Relaxed structures: I4/mmm Gd2BiO2(103) on Cmc21 MoP2(021)

2 cells of Gd2BiO2(103) on 3 of MoP2(021), with [010] along [1-12]; the film is strained by +3.9% and −1.4% in the plane and −0.9% along its normal. The learned potential PET-MAD placed the film on the substrate, for up to three pairs of terminations. DFT then relaxed up to 6 Å on each side of the interface, with the rest of the substrate held and the rest of the film rigid, and the same atoms of each slab alone.

The interface (8 Bi, 16 Gd, 24 Mo, 16 O and 48 P atoms), relaxed in r2SCAN+rVV10:
112
Lattice="-1.5778 7.4944 0 -9.467 0 0 0 0 38.4" pbc="T T F"
P -7.886 5.939 6.564
P -4.73 5.939 6.564
P -1.574 5.939 6.564
P -7.883 3.781 6.68
P -4.728 3.781 6.68
P -1.572 3.781 6.68
P -7.886 0.736 7.868
P -4.731 0.736 7.868
P -1.575 0.736 7.868
Mo -9.462 2.584 8.136
Mo -6.306 2.584 8.136
Mo -3.151 2.584 8.136
Mo -9.465 5.807 8.544
Mo -6.309 5.807 8.544
Mo -3.154 5.807 8.544
P -7.885 4.059 9.354
P -4.729 4.059 9.354
P -1.574 4.059 9.354
P -7.89 6.856 10.127
P -4.734 6.856 10.127
P -1.578 6.856 10.127
P -9.469 1.502 10.374
P -6.313 1.502 10.374
P -3.157 1.502 10.374
P -7.889 4.001 11.49
P -4.734 4.001 11.49
P -1.578 4.001 11.49
Mo -9.467 5.903 11.822
Mo -6.311 5.903 11.822
Mo -3.156 5.903 11.822
Mo -7.889 1.629 12.292
Mo -4.734 1.629 12.292
Mo -1.578 1.629 12.292
P -7.889 7.372 13.061
P -4.734 7.372 13.061
P -1.578 7.372 13.061
P -9.467 2.694 13.892
P -6.311 2.694 13.892
P -3.156 2.694 13.892
P -9.467 4.837 14.088
P -6.311 4.837 14.088
P -3.156 4.837 14.088
P -7.893 7.33 15.216
P -4.732 7.329 15.215
P -1.577 7.328 15.217
Mo -4.731 1.749 15.541
Mo -1.575 1.738 15.545
Mo -7.887 1.748 15.55
Mo -7.896 4.935 15.994
Mo -4.733 4.933 16.016
Mo -1.584 4.942 16
P -9.474 3.195 16.826
P -3.154 3.194 16.839
P -6.322 3.196 16.855
P -9.501 6.047 17.533
P -6.301 6.039 17.548
P -3.138 6.018 17.591
P -7.892 0.707 17.846
P -4.723 0.673 17.785
P -1.561 0.677 17.817
P -3.126 3.124 19.035
P -9.455 3.181 19.005
P -6.354 3.131 19.062
Mo -7.88 5.079 19.097
Mo -4.752 5.035 19.182
Mo -1.563 5.098 19.193
Mo -3.209 0.706 19.635
Mo -9.512 0.749 19.732
Mo -6.206 0.757 19.681
P -9.388 6.69 20.181
P -3.27 6.564 20.322
P -6.351 6.397 20.511
O -9.65 1.303 21.793
O -1.095 4.957 21.882
Bi -4.355 1.304 22.145
Bi -4.837 4.407 22.32
Gd -7.554 1.74 22.493
Gd -8.333 5.475 22.511
Gd -1.416 2.966 22.558
Gd -2.122 6.717 22.79
O -8.763 3.435 23.287
O -9.496 7.207 23.361
O -6.908 1.888 24.687
O -7.67 5.639 24.682
Bi -1.393 1.09 25.426
Gd -4.788 2.327 25.358
Gd -5.566 6.067 25.356
Gd -8.141 3.576 25.462
Gd -8.917 7.333 25.512
Bi -1.945 4.81 25.588
O -5.203 0.28 26.131
O -5.997 4.031 26.138
O -4.282 2.426 27.573
O -5.071 6.174 27.573
Gd -2.2 2.858 28.228
Gd -2.989 6.605 28.228
Gd -4.71 0.381 28.343
Gd -5.499 4.128 28.343
Bi -8.177 1.599 28.374
Bi -8.966 5.347 28.374
O -2.602 0.819 29
O -3.391 4.566 29
O -1.766 2.947 30.458
O -2.555 6.695 30.458
Gd -2.177 0.906 31.13
Gd -2.966 4.653 31.13
Bi -5.715 2.133 31.207
Gd -9.207 3.379 31.218
Bi -6.504 5.88 31.207
Gd -9.996 7.126 31.218
O -9.606 1.334 31.941
O -10.395 5.081 31.941

The slab of Cmc21 MoP2(021) alone (24 Mo and 48 P atoms), relaxed in r2SCAN+rVV10:
72
Lattice="-1.5778 7.4944 0 -9.467 0 0 0 0 26.88" pbc="T T F"
P -7.886 5.939 6.531
P -4.73 5.939 6.531
P -1.574 5.939 6.531
P -7.883 3.781 6.647
P -4.728 3.781 6.647
P -1.572 3.781 6.647
P -7.886 0.736 7.835
P -4.731 0.736 7.835
P -1.575 0.736 7.835
Mo -9.462 2.584 8.104
Mo -6.306 2.584 8.104
Mo -3.151 2.584 8.104
Mo -9.465 5.807 8.511
Mo -6.309 5.807 8.511
Mo -3.154 5.807 8.511
P -7.885 4.059 9.322
P -4.729 4.059 9.322
P -1.574 4.059 9.322
P -7.89 6.856 10.094
P -4.734 6.856 10.094
P -1.578 6.856 10.094
P -9.469 1.502 10.341
P -6.313 1.502 10.341
P -3.157 1.502 10.341
P -7.889 4.001 11.457
P -4.734 4.001 11.457
P -1.578 4.001 11.457
Mo -9.467 5.903 11.789
Mo -6.311 5.903 11.789
Mo -3.156 5.903 11.789
Mo -7.889 1.629 12.259
Mo -4.734 1.629 12.259
Mo -1.578 1.629 12.259
P -7.889 7.372 13.029
P -4.734 7.372 13.029
P -1.578 7.372 13.029
P -9.467 2.694 13.859
P -6.311 2.694 13.859
P -3.156 2.694 13.859
P -9.467 4.837 14.055
P -6.311 4.837 14.055
P -3.156 4.837 14.055
P -7.889 7.326 15.18
P -4.734 7.326 15.18
P -1.578 7.326 15.18
Mo -7.888 1.743 15.506
Mo -4.733 1.743 15.506
Mo -1.577 1.743 15.506
Mo -7.892 4.93 15.976
Mo -4.736 4.93 15.976
Mo -1.581 4.93 15.976
P -9.472 3.194 16.816
P -6.316 3.194 16.816
P -3.161 3.194 16.816
P -9.466 6.03 17.534
P -6.311 6.03 17.534
P -3.155 6.03 17.534
P -7.89 0.665 17.756
P -4.734 0.665 17.756
P -1.579 0.665 17.756
P -9.471 3.134 19.014
P -6.315 3.134 19.014
P -3.159 3.134 19.014
Mo -7.889 5.086 19.105
Mo -4.734 5.086 19.105
Mo -1.578 5.086 19.105
Mo -9.465 0.716 19.584
Mo -6.31 0.716 19.584
Mo -3.154 0.716 19.584
P -9.47 6.553 20.397
P -6.314 6.553 20.397
P -3.158 6.553 20.396

The strained slab of I4/mmm Gd2BiO2(103) alone (8 Bi, 16 Gd and 16 O atoms), relaxed in r2SCAN+rVV10:
40
Lattice="-1.5778 7.4944 0 -9.467 0 0 0 0 24" pbc="T T F"
O -9.486 1.249 6.91
O -10.275 4.996 6.91
Bi -4.002 0.45 7.427
Bi -4.79 4.195 7.427
Gd -7.394 1.688 7.669
Gd -1.215 2.953 7.658
Gd -8.183 5.436 7.669
Gd -2.004 6.7 7.658
O -8.615 3.388 8.392
O -9.404 7.135 8.392
O -6.878 1.796 9.812
O -7.666 5.544 9.812
Gd -4.735 2.247 10.453
Gd -5.524 5.994 10.453
Bi -1.173 1.018 10.594
Gd -8.094 3.497 10.626
Bi -1.962 4.766 10.594
Gd -8.883 7.244 10.626
O -5.18 0.196 11.261
O -5.969 3.943 11.261
O -4.229 2.353 12.678
O -5.018 6.1 12.678
Gd -2.148 2.785 13.333
Gd -2.937 6.532 13.333
Gd -4.658 0.307 13.447
Gd -5.447 4.054 13.447
Bi -8.124 1.526 13.479
Bi -8.913 5.273 13.479
O -2.549 0.746 14.105
O -3.338 4.493 14.105
O -1.713 2.874 15.562
O -2.502 6.621 15.562
Gd -2.124 0.832 16.235
Gd -2.913 4.58 16.235
Bi -5.663 2.06 16.311
Gd -9.155 3.306 16.323
Bi -6.452 5.807 16.311
Gd -9.944 7.053 16.323
O -9.554 1.26 17.045
O -10.343 5.007 17.045
